Relaxed structures: WC on InAs(110)

The contact is strained to fit the semiconductor's face, in one or more orientations, and the learned potential PET-MAD chose the terminations. DFT then relaxed each cell, with the semiconductor's middle held.

A periodic cell with two interfaces (As42C44In39W55), relaxed in r2SCAN:
180
Lattice="4.319 6.1079 0 -8.6379 6.1079 0 3.0213 2.451 42.3048" pbc="T T T"
In -4.319 6.108 1.08
In 0 6.108 1.08
In 4.319 6.108 1.08
As -6.478 7.635 1.08
As -2.16 7.635 1.08
As 2.159 7.635 1.08
In -2.159 3.054 3.239
In 2.16 3.054 3.239
As -4.319 4.581 3.239
As 0 4.581 3.239
In -2.159 9.162 3.239
As -4.319 10.689 3.239
In -4.319 6.108 5.399
In 0 6.108 5.399
In 4.319 6.108 5.399
As -6.478 7.635 5.399
As -2.16 7.635 5.399
As 2.159 7.635 5.399
In -2.118 3.071 7.509
As -4.316 4.497 7.484
In -2.248 9.223 7.486
In 2.17 3.079 7.562
As 0.002 4.616 7.619
As -4.363 10.767 7.602
As -6.396 7.513 9.617
As -2.314 7.723 9.609
As 2.117 7.674 9.643
In -4.295 5.933 9.667
In -0.102 6.24 9.754
In 4.289 6.159 9.833
In -5.686 8.098 12.045
In 1.949 8.732 12.016
In -2.356 8.875 11.974
As -4.366 4.97 12.239
As 0.391 3.391 12.349
As -0.454 6.564 12.436
As -4.436 11.289 12.365
W -4.784 6.578 14.339
W -4.018 9.386 14.317
W -0.845 2.174 14.393
W 1.826 2.717 14.432
W -2.858 4.403 14.376
W -0.046 4.946 14.393
W 2.663 5.504 14.383
W -2.018 7.176 14.392
W 0.758 7.721 14.409
W -1.226 9.969 14.4
W -3.187 12.169 14.397
C -5.178 8.247 15.745
C -2.447 8.816 15.744
C -4.402 11.027 15.741
C 0.695 1.572 15.787
C -1.266 3.801 15.752
C 1.488 4.36 15.79
C -3.22 6.027 15.755
C -0.482 6.594 15.767
C 2.279 7.119 15.789
C 0.316 9.365 15.768
C -1.642 11.571 15.769
W 1.89 2.708 17.219
W -2.823 4.379 17.207
W -0.08 4.932 17.211
W 2.672 5.486 17.211
W -4.784 6.602 17.198
W -2.047 7.159 17.203
W 0.708 7.71 17.214
W 3.454 8.263 17.213
W -4.003 9.375 17.188
W -1.254 9.933 17.207
W -3.216 12.148 17.209
C 0.704 1.584 18.631
C -1.261 3.807 18.629
C 1.49 4.363 18.632
C -3.223 6.032 18.624
C -0.475 6.585 18.628
C 2.273 7.137 18.632
C -5.18 8.249 18.621
C -2.439 8.807 18.622
C 0.312 9.363 18.628
C -4.397 11.023 18.625
C -1.649 11.582 18.624
W -4.788 6.598 20.05
W 1.887 2.709 20.058
W -2.827 4.378 20.054
W -0.078 4.933 20.055
W 2.672 5.486 20.056
W -2.04 7.155 20.051
W 0.708 7.709 20.057
W 3.456 8.263 20.056
W -4.002 9.374 20.05
W -1.255 9.929 20.056
W -3.218 12.149 20.052
C -1.259 3.808 21.482
C 1.492 4.362 21.486
C -3.221 6.032 21.483
C -0.474 6.587 21.489
C 2.273 7.138 21.489
C 5.026 7.694 21.485
C -5.185 8.249 21.483
C -2.437 8.808 21.485
C 0.311 9.359 21.488
C -4.399 11.026 21.484
C -1.65 11.579 21.484
W 1.889 2.712 22.909
W -0.074 4.93 22.895
W 2.672 5.483 22.906
W -4.788 6.593 22.895
W -2.039 7.156 22.897
W 0.705 7.71 22.909
W 3.457 8.263 22.897
W -4.005 9.373 22.898
W -1.257 9.926 22.908
W 1.489 10.482 22.896
W -3.215 12.146 22.898
C -1.266 3.782 24.319
C -3.224 6.023 24.339
C -5.192 8.235 24.348
C -4.416 11.019 24.345
C -1.641 11.565 24.343
C 1.499 4.351 24.357
C -0.479 6.583 24.358
C 2.269 7.122 24.355
C 5.023 7.691 24.353
C -2.438 8.808 24.355
C 0.307 9.351 24.371
W -0.111 4.914 25.681
W 2.684 5.505 25.73
W -4.775 6.611 25.713
W -2.009 7.164 25.728
W 3.444 8.244 25.727
W -4.012 9.396 25.715
W 1.536 10.543 25.702
W -3.205 12.153 25.698
W 1.898 2.714 25.788
W 0.699 7.761 25.779
W -1.254 9.938 25.775
As -1.513 5.422 27.79
As 5.046 7.575 27.781
As -4.984 8.146 27.763
As -1.01 8.232 27.802
As 2.25 7.355 27.857
In 1.295 4.69 28.117
In -3.196 10.725 28.084
In 0.053 11.101 28.106
In 2.836 8.591 30.267
In -5.562 8.535 30.443
As 0.84 3.832 30.51
As 0.731 10.216 30.507
In -1.276 8.546 30.554
As -3.427 10.086 30.576
As 2.983 7.085 32.496
In 0.901 5.476 32.585
As -1.287 6.95 32.622
In -3.468 11.722 32.63
As -1.282 13.166 32.625
In 0.829 11.626 32.693
In 3.02 8.535 34.724
In -1.308 8.552 34.742
As -3.452 10.114 34.732
As 0.853 3.976 34.751
In -5.613 8.595 34.774
As 0.862 10.055 34.783
In 0.862 5.505 36.906
As -1.298 7.032 36.906
As 3.021 7.032 36.906
In -3.457 11.613 36.906
In 0.862 11.613 36.906
As -1.298 13.14 36.906
As 0.862 3.978 39.066
In -5.617 8.559 39.066
In -1.298 8.559 39.066
In 3.021 8.559 39.066
As -3.457 10.086 39.066
As 0.862 10.086 39.066
In 0.862 5.505 41.225
As -1.298 7.032 41.225
As 3.021 7.032 41.225
In -3.457 11.613 41.225
In 0.862 11.613 41.225
As -1.298 13.14 41.225

A periodic cell with two interfaces (As45C44In42W55), relaxed in r2SCAN:
186
Lattice="4.319 6.1079 0 -8.6379 6.1079 0 2.3056 -0.5942 44.4688" pbc="T T T"
In -4.319 6.108 1.08
In 0 6.108 1.08
In 4.319 6.108 1.08
As -6.478 7.635 1.08
As -2.16 7.635 1.08
As 2.159 7.635 1.08
In -2.16 3.054 3.239
In 2.16 3.054 3.239
As -4.319 4.581 3.239
As 0 4.581 3.239
In -2.159 9.162 3.239
As -4.319 10.689 3.239
In -4.319 6.108 5.399
In 0 6.108 5.399
In 4.319 6.108 5.399
As -6.478 7.635 5.399
As -2.159 7.635 5.399
As 2.159 7.635 5.399
In 2.165 3.098 7.512
As -4.307 4.532 7.512
As -0.007 4.57 7.547
In -2.151 3.006 7.604
In -2.164 9.151 7.564
As -4.312 10.715 7.577
In -4.368 6.122 9.582
As -2.123 7.505 9.649
As -6.481 7.639 9.625
In 0.075 6.054 9.717
In 4.306 6.179 9.712
As 2.135 7.69 9.863
In -2.051 9.066 11.732
As -4.218 10.562 11.694
In 2.274 2.941 11.824
As 0.083 4.432 11.814
As -4.448 4.741 11.772
In -2.266 3.193 12.044
In -5.154 5.77 14.126
In 0.657 5.134 14.233
In -3.926 11.009 14.223
As 2.569 2.578 14.524
As 3.169 7.154 14.518
As -1.887 8.734 14.512
As -3.113 3.163 14.639
As -2.264 5.989 14.553
W -3.635 4.845 16.539
W -0.115 8.164 16.534
W -2.066 10.408 16.531
W 0.291 0.365 16.602
W -1.632 2.607 16.563
W 1.079 3.161 16.568
W -0.858 5.377 16.622
W 1.863 5.949 16.591
W -5.614 7.085 16.59
W -2.866 7.624 16.578
W -4.84 9.79 16.612
C -3.239 3.197 17.927
C -5.198 5.419 17.947
C -1.67 8.764 17.94
C 1.471 1.533 17.968
C -0.481 3.755 17.985
C 2.257 4.308 17.958
C -2.446 5.976 17.955
C 0.306 6.548 17.965
C 3.057 7.08 17.963
C -4.415 8.194 17.981
C -3.625 10.96 17.957
W 0.298 0.401 19.414
W -1.669 2.622 19.402
W 1.077 3.179 19.413
W 3.826 3.731 19.413
W -3.636 4.848 19.394
W -0.881 5.402 19.407
W 1.866 5.953 19.406
W -5.597 7.062 19.41
W -2.849 7.621 19.408
W -0.1 8.182 19.389
W -2.062 10.399 19.394
C 1.475 1.525 20.828
C -3.239 3.192 20.813
C -0.488 3.747 20.826
C 2.258 4.302 20.828
C -5.199 5.413 20.82
C -2.454 5.969 20.819
C 0.299 6.524 20.823
C 3.047 7.08 20.823
C -4.415 8.189 20.826
C -1.665 8.747 20.816
C -3.627 10.963 20.822
W -3.633 4.843 22.245
W -0.884 5.398 22.249
W -0.099 8.176 22.245
W -2.063 10.397 22.25
W 0.293 0.403 22.257
W -1.67 2.623 22.252
W 1.078 3.178 22.257
W 3.827 3.734 22.257
W 1.864 5.955 22.255
W -5.596 7.065 22.254
W -2.847 7.621 22.25
C 1.474 1.528 23.686
C -3.234 3.191 23.676
C -0.486 3.744 23.683
C 2.259 4.304 23.686
C -5.199 5.413 23.678
C -2.451 5.967 23.677
C 0.3 6.52 23.677
C 3.045 7.081 23.688
C -4.414 8.192 23.681
C -1.667 8.743 23.679
C -3.629 10.968 23.683
W 0.288 0.407 25.107
W -1.668 2.621 25.109
W 1.079 3.178 25.104
W 3.826 3.737 25.107
W -3.633 4.84 25.09
W -0.881 5.391 25.096
W 1.868 5.959 25.109
W -5.597 7.068 25.098
W -2.847 7.614 25.098
W -0.095 8.172 25.086
W -2.067 10.397 25.1
C 1.472 1.537 26.549
C -3.229 3.194 26.54
C -5.2 5.414 26.535
C -2.444 5.947 26.536
C 0.304 6.508 26.519
C -4.415 8.21 26.536
C -1.669 8.733 26.537
C -0.49 3.742 26.564
C 2.266 4.311 26.553
C 5.007 4.86 26.557
C 3.048 7.09 26.571
W 1.08 3.17 27.93
W 3.8 3.722 27.938
W -3.623 4.816 27.912
W -0.893 5.375 27.909
W 4.633 6.518 27.932
W -5.594 7.029 27.914
W -2.87 7.578 27.909
W -0.096 8.124 27.866
W -2.064 10.395 27.923
W -1.684 2.622 27.983
W 1.856 5.938 27.965
As -6.777 5.846 29.93
As -1.61 8.723 29.871
As 2.279 4.362 30.024
As -2.166 4.587 29.994
In -0.02 2.094 30.339
In 1.102 7.673 30.308
In -4.467 8.054 30.3
In -1.965 5.567 32.483
In 2.382 5.298 32.629
In -6.384 5.693 32.617
As 0.032 1.005 32.736
As 0.307 6.929 32.669
As -4.153 7.087 32.695
As -2.007 4.079 34.719
In 0.217 8.6 34.719
As -1.983 10.096 34.669
As 2.325 3.906 34.846
In -4.127 8.577 34.846
In 0.086 2.505 34.867
As 0.156 0.906 36.947
In -6.315 5.485 36.873
In -1.993 5.527 36.919
In 2.296 5.53 36.924
As 0.153 7.075 36.892
As -4.158 7.019 36.951
In 0.146 2.46 39.07
As -2.013 3.987 39.07
As 2.306 3.987 39.07
In -4.173 8.568 39.07
In 0.146 8.568 39.07
As -2.013 10.095 39.07
As 0.146 0.933 41.23
In -6.332 5.514 41.23
In -2.013 5.514 41.23
In 2.306 5.514 41.23
As -4.173 7.041 41.23
As 0.146 7.041 41.23
In 0.146 2.46 43.389
As -2.013 3.987 43.389
As 2.306 3.987 43.389
In -4.173 8.568 43.389
In 0.146 8.568 43.389
As -2.013 10.095 43.389

A periodic cell with two interfaces (As38C44In37W55), relaxed in r2SCAN:
174
Lattice="4.319 6.1079 0 -8.6379 6.1079 0 -0.6506 2.2683 40.2033" pbc="T T T"
In -4.319 6.108 1.08
In 0 6.108 1.08
As -6.478 7.635 1.08
As -2.16 7.635 1.08
As 2.159 7.635 1.08
In -4.319 12.216 1.08
In -2.16 3.054 3.239
As -4.319 4.581 3.239
As 0 4.581 3.239
In -6.478 9.162 3.239
In -2.159 9.162 3.239
As -4.319 10.689 3.239
In -4.319 6.108 5.399
In 0 6.108 5.399
As -6.478 7.635 5.399
As -2.16 7.635 5.399
As 2.159 7.635 5.399
In -4.319 12.216 5.399
In -2.201 3.047 7.538
In -6.485 9.209 7.501
In -2.189 9.164 7.511
As -4.346 4.554 7.562
As -0.046 4.563 7.582
As -4.329 10.707 7.571
As 2.095 7.536 9.649
As -6.443 7.631 9.592
As -2.263 7.673 9.641
In -4.274 12.263 9.713
In -4.35 5.961 9.811
In -0.118 6.035 9.799
In -3.19 8.842 11.87
In 1.532 8.296 12.041
In -6.276 8.586 11.99
As -4.964 4.324 12.249
As 0.326 4.963 12.325
As -2.593 6.078 12.404
As -3.75 11.853 12.379
W -1.53 4.742 14.278
W -4.336 5.889 14.3
W 0.817 6.493 14.336
W -7.084 7.043 14.349
W -2.389 10.324 14.253
W -1.17 1.995 14.405
W 1.199 3.655 14.356
W -1.949 7.576 14.364
W -4.734 8.683 14.354
W 0.375 9.22 14.365
W -5.167 11.461 14.367
C 0.502 2.173 15.75
C -2.262 3.281 15.714
C -5.021 4.399 15.698
C 0.101 4.963 15.701
C -2.643 6.055 15.682
C -5.399 7.172 15.71
C -0.297 7.723 15.736
C -3.052 8.839 15.709
C -5.794 9.942 15.749
C -3.451 11.611 15.697
C 2.451 6.624 15.756
W -1.586 4.779 17.148
W -4.338 5.885 17.148
W -2.381 10.331 17.149
W -1.197 2.006 17.175
W 1.16 3.666 17.176
W 0.767 6.444 17.167
W -7.081 6.995 17.165
W -1.983 7.555 17.16
W -4.73 8.659 17.165
W 0.37 9.223 17.167
W -5.123 11.437 17.177
C 0.495 2.175 18.587
C -2.259 3.292 18.581
C -5.009 4.399 18.573
C 0.097 4.954 18.58
C -2.648 6.062 18.569
C 2.454 6.62 18.587
C -5.396 7.17 18.578
C -0.294 7.729 18.581
C -3.041 8.84 18.577
C -5.788 9.947 18.586
C -3.433 11.613 18.577
W -1.2 2.002 20.014
W 1.157 3.666 20.012
W -1.593 4.777 20.011
W -4.339 5.884 20.009
W 0.764 6.443 20.012
W -7.087 6.995 20.009
W -1.984 7.55 20.01
W -4.73 8.659 20.009
W 0.371 9.219 20.012
W -2.376 10.327 20.005
W -5.124 11.438 20.013
C -2.26 3.291 21.442
C 0.096 4.952 21.442
C -2.652 6.061 21.441
C 2.454 6.616 21.436
C -5.398 7.171 21.438
C -0.293 7.73 21.44
C -8.144 8.282 21.436
C -3.043 8.836 21.432
C -5.79 9.947 21.438
C -0.685 10.506 21.442
C -3.438 11.614 21.436
W -1.198 1.998 22.846
W -2.378 10.329 22.847
W 1.161 3.664 22.855
W -1.589 4.778 22.872
W -4.342 5.886 22.872
W 0.766 6.44 22.858
W -7.09 6.992 22.855
W -1.983 7.55 22.854
W -4.736 8.66 22.854
W 0.373 9.223 22.872
W -5.126 11.437 22.858
C -2.26 3.291 24.315
C 0.098 4.944 24.305
C -2.65 6.068 24.329
C 2.452 6.607 24.291
C -5.407 7.173 24.3
C -0.292 7.72 24.302
C -8.144 8.275 24.271
C -3.05 8.824 24.269
C -5.801 9.949 24.318
C -0.682 10.503 24.321
C -3.454 11.623 24.297
W -1.146 2 25.629
W -2.415 10.319 25.639
W -1.574 4.795 25.722
W -4.353 5.909 25.729
W 0.799 6.429 25.67
W -7.09 7.018 25.684
W -1.959 7.598 25.665
W -4.701 8.678 25.673
W 0.384 9.197 25.728
W -7.468 9.78 25.67
W -5.139 11.458 25.73
As -1.97 3.185 27.726
As 1.726 5.055 27.747
As -2.653 6.209 27.659
As -0.935 10.475 27.674
In -5.655 7.581 28.125
In -0.114 7.671 28.129
In -3.86 9.96 28.129
In -4.344 13.254 28.071
In -2.837 5.541 30.364
In 1.598 5.411 30.507
As -5.221 6.654 30.56
As -0.56 6.912 30.583
In -3.005 11.08 30.577
As -4.871 12.967 30.63
As -2.775 3.913 32.551
In -5.039 8.286 32.618
As -7.103 9.921 32.622
In -0.652 2.356 32.689
In -0.565 8.462 32.715
As -2.849 9.745 32.795
In -2.81 5.322 34.805
In 1.509 5.322 34.805
As -4.97 6.849 34.805
As -0.651 6.849 34.805
In -2.81 11.43 34.805
As -4.97 12.957 34.805
In -0.651 2.268 36.964
As -2.81 3.795 36.964
In -4.97 8.376 36.964
In -0.651 8.376 36.964
As -7.129 9.903 36.964
As -2.81 9.903 36.964
In -2.81 5.322 39.124
In 1.509 5.322 39.124
As -4.97 6.849 39.124
As -0.651 6.849 39.124
In -2.81 11.43 39.124
As -4.97 12.957 39.124

A periodic cell with two interfaces (As27C32In27W36), relaxed in r2SCAN:
122
Lattice="0 6.1079 0 -8.6379 0 0 4.2137 -2.4477 42.9697" pbc="T T T"
In -4.319 0 1.08
In 0 0 1.08
As -6.478 1.527 1.08
As -2.159 1.527 1.08
In -6.478 3.054 3.239
In -2.16 3.054 3.239
As -4.319 4.581 3.239
As 0 4.581 3.239
In -4.319 0 5.399
In 0 0 5.399
As -6.478 1.527 5.399
As -2.16 1.527 5.399
In -6.427 3.099 7.512
As -0.014 4.479 7.456
In -2.197 3.003 7.602
As -4.295 4.624 7.645
In 0.175 -0.152 9.572
As -2.055 1.356 9.697
As -6.498 1.628 9.692
In -4.37 0.035 9.854
In 1.055 5.026 12.066
In -7.237 2.065 12.218
In -1.948 2.1 12.212
As -1.767 5.048 12.517
As -4.757 5.224 12.518
W -3.245 0.497 14.314
W -3.26 3.686 14.305
W -6.141 0.529 14.354
W -0.349 0.543 14.353
W -6.128 3.646 14.351
W -0.346 3.632 14.361
C -4.689 2.08 15.042
C -1.797 2.096 15.104
C 1.074 2.092 15.098
C -4.675 5.139 15.176
C -1.814 5.14 15.193
C 1.065 5.138 15.163
W -6.116 2.088 16.771
W -3.244 2.087 16.761
W -0.366 2.086 16.788
W -6.127 5.14 16.819
W -3.242 5.142 16.822
W -0.365 5.142 16.82
C -4.682 0.564 17.604
C -1.81 0.568 17.61
C 1.077 0.563 17.61
C -4.681 3.609 17.604
C -1.809 3.606 17.61
C 1.077 3.611 17.61
W -6.122 0.564 19.28
W -3.245 0.564 19.278
W -0.364 0.562 19.279
W -6.121 3.608 19.28
W -3.245 3.608 19.277
W -0.364 3.61 19.278
C -4.684 -0.969 20.089
C -1.806 -0.969 20.082
C 1.078 -0.97 20.086
C -4.686 2.087 20.087
C -1.806 2.087 20.082
C 1.079 2.087 20.085
W -0.363 -0.971 21.748
W -6.122 -0.971 21.765
W -3.245 -0.971 21.758
W -6.122 2.088 21.766
W -3.246 2.087 21.76
W -0.363 2.089 21.75
C -1.81 0.558 22.54
C -4.688 0.561 22.567
C 1.086 0.56 22.551
C -4.688 3.611 22.585
C -1.807 3.612 22.552
C 1.086 3.612 22.57
W -6.119 0.566 24.245
W -3.247 0.559 24.22
W -0.361 0.558 24.183
W -3.24 3.611 24.244
W -0.367 3.611 24.224
W -6.119 3.609 24.269
C -1.796 -0.975 24.988
C 1.07 -0.963 25.028
C -1.799 2.088 24.992
C 1.077 2.088 25.043
C -4.686 -0.949 25.103
C -4.693 2.073 25.116
W -3.193 -0.935 26.643
W -0.374 -0.863 26.619
W -0.392 1.975 26.621
W 2.459 -0.925 26.713
W -3.175 2.037 26.671
W 2.458 2.039 26.773
C -1.799 0.525 27.261
C 1.047 0.549 27.31
As -4.542 3.61 28.131
As 0.858 3.646 28.102
As -4.62 0.536 28.218
In -2.006 1.347 29.498
In 1.494 1.041 29.555
In -0.139 3.354 30.936
In -4.412 3.868 30.929
As -2.13 -0.902 31.015
As 1.913 -1.004 31.219
As -4.407 2.14 33.072
In -2.25 0.548 33.234
In 2.054 0.606 33.306
As -0.119 2.109 33.313
In -4.415 3.595 35.331
As -2.296 -0.934 35.424
As 2.088 -0.943 35.444
In -0.11 3.689 35.412
In -2.265 0.606 37.571
In 2.054 0.606 37.571
As -4.424 2.133 37.571
As -0.105 2.133 37.571
As -2.265 -0.921 39.73
As 2.054 -0.921 39.73
In -4.424 3.66 39.73
In -0.105 3.66 39.73
In -2.265 0.606 41.89
In 2.054 0.606 41.89
As -4.424 2.133 41.89
As -0.105 2.133 41.89
